Relaxed point defects in W3MoSe8 (P-6m2)

Each is one defect in a periodic cell, named by the atoms that it adds and removes. Nearby atoms may have rearranged, and its site needn't be the most stable one. Unless it was free, the lattice is the bulk crystal's, which may come from another functional.

One W vacancy (Mo9Se72W26, net moment 2.5 μB), relaxed in r2SCAN+rVV10:
107
Lattice="-9.9036 0 0 4.9518 -8.5767 0 0 0 26.271" pbc="T T T"
W -1.652 -8.576 0.02
W 1.65 -8.576 0.02
W 4.95 -8.576 0.02
W -3.303 -5.717 0.02
W -0.001 -5.718 0.02
W 3.3 -5.717 0.02
W -4.953 -2.859 0.02
W -1.653 -2.858 0.02
W 1.65 -2.857 0.02
Se -4.953 -6.67 1.686
Se -1.653 -6.67 1.686
Se 1.65 -6.67 1.686
Se -6.604 -3.812 1.686
Se -3.302 -3.813 1.686
Se -0.001 -3.811 1.682
Se -8.255 -0.951 1.686
Se -4.953 -0.952 1.685
Se -1.651 -0.951 1.686
Se -1.661 -8.571 4.922
Se 1.674 -8.564 4.928
Se -0.005 -5.696 4.885
Se -4.951 -2.886 4.928
Se -1.633 -2.869 4.885
Se 1.629 -2.865 4.885
Se -3.297 -5.719 4.959
Se 3.283 -5.707 4.956
Se -9.9 -0.003 4.959
W -1.622 -6.645 6.574
W 1.618 -6.629 6.574
W -6.655 -3.805 6.574
W -3.252 -3.816 6.574
W -0.003 -3.81 6.574
W -8.261 -0.99 6.574
W -4.948 -0.955 6.574
W -1.622 -0.994 6.574
Se -1.661 -8.571 8.226
Se 1.674 -8.564 8.22
Se -3.296 -5.719 8.191
Se 3.283 -5.707 8.193
Se -4.951 -2.886 8.22
Se -9.9 -0.004 8.191
Se -0.005 -5.696 8.263
Se -1.633 -2.869 8.264
Se 1.629 -2.865 8.263
Se -4.949 -6.672 11.456
Se -1.649 -6.672 11.455
Se 1.654 -6.672 11.455
Se -6.6 -3.814 11.455
Se -3.299 -3.815 11.455
Se 0.003 -3.813 11.458
Se -8.251 -0.954 11.455
Se -4.949 -0.955 11.456
Se -1.647 -0.954 11.455
Mo -6.6 -5.719 13.115
Mo -3.299 -5.72 13.115
Mo 0.003 -5.72 13.115
Mo -8.25 -2.86 13.115
Mo -4.949 -2.861 13.115
Mo -1.649 -2.86 13.115
Mo -9.901 -0.001 13.115
Mo -6.6 -0.001 13.115
Mo -3.298 -0.001 13.115
Se -4.949 -6.672 14.775
Se -1.648 -6.673 14.774
Se 1.653 -6.673 14.774
Se -6.599 -3.813 14.774
Se -3.299 -3.814 14.774
Se 0.003 -3.813 14.774
Se -8.25 -0.954 14.774
Se -4.949 -0.955 14.774
Se -1.648 -0.954 14.774
Se -6.6 -5.719 18.032
Se -3.299 -5.719 18.032
Se 0.002 -5.719 18.032
Se -8.251 -2.86 18.032
Se -4.95 -2.86 18.032
Se -1.649 -2.86 18.032
Se -9.902 -0.001 18.032
Se -6.6 -0.001 18.032
Se -3.299 -0.001 18.032
W -4.95 -6.672 19.697
W -1.649 -6.672 19.697
W 1.653 -6.672 19.697
W -6.6 -3.813 19.697
W -3.299 -3.813 19.697
W 0.002 -3.813 19.697
W -8.251 -0.954 19.697
W -4.95 -0.954 19.697
W -1.649 -0.954 19.697
Se -6.6 -5.719 21.363
Se -3.299 -5.719 21.363
Se 0.002 -5.719 21.363
Se -8.251 -2.86 21.363
Se -4.95 -2.86 21.363
Se -1.649 -2.86 21.363
Se -9.902 -0.001 21.363
Se -6.6 -0.001 21.363
Se -3.299 -0.001 21.363
Se -4.953 -6.67 24.625
Se -1.652 -6.67 24.625
Se 1.649 -6.67 24.625
Se -6.604 -3.811 24.625
Se -3.303 -3.811 24.625
Se -0.001 -3.811 24.626
Se -8.254 -0.952 24.625
Se -4.953 -0.952 24.626
Se -1.652 -0.952 24.625
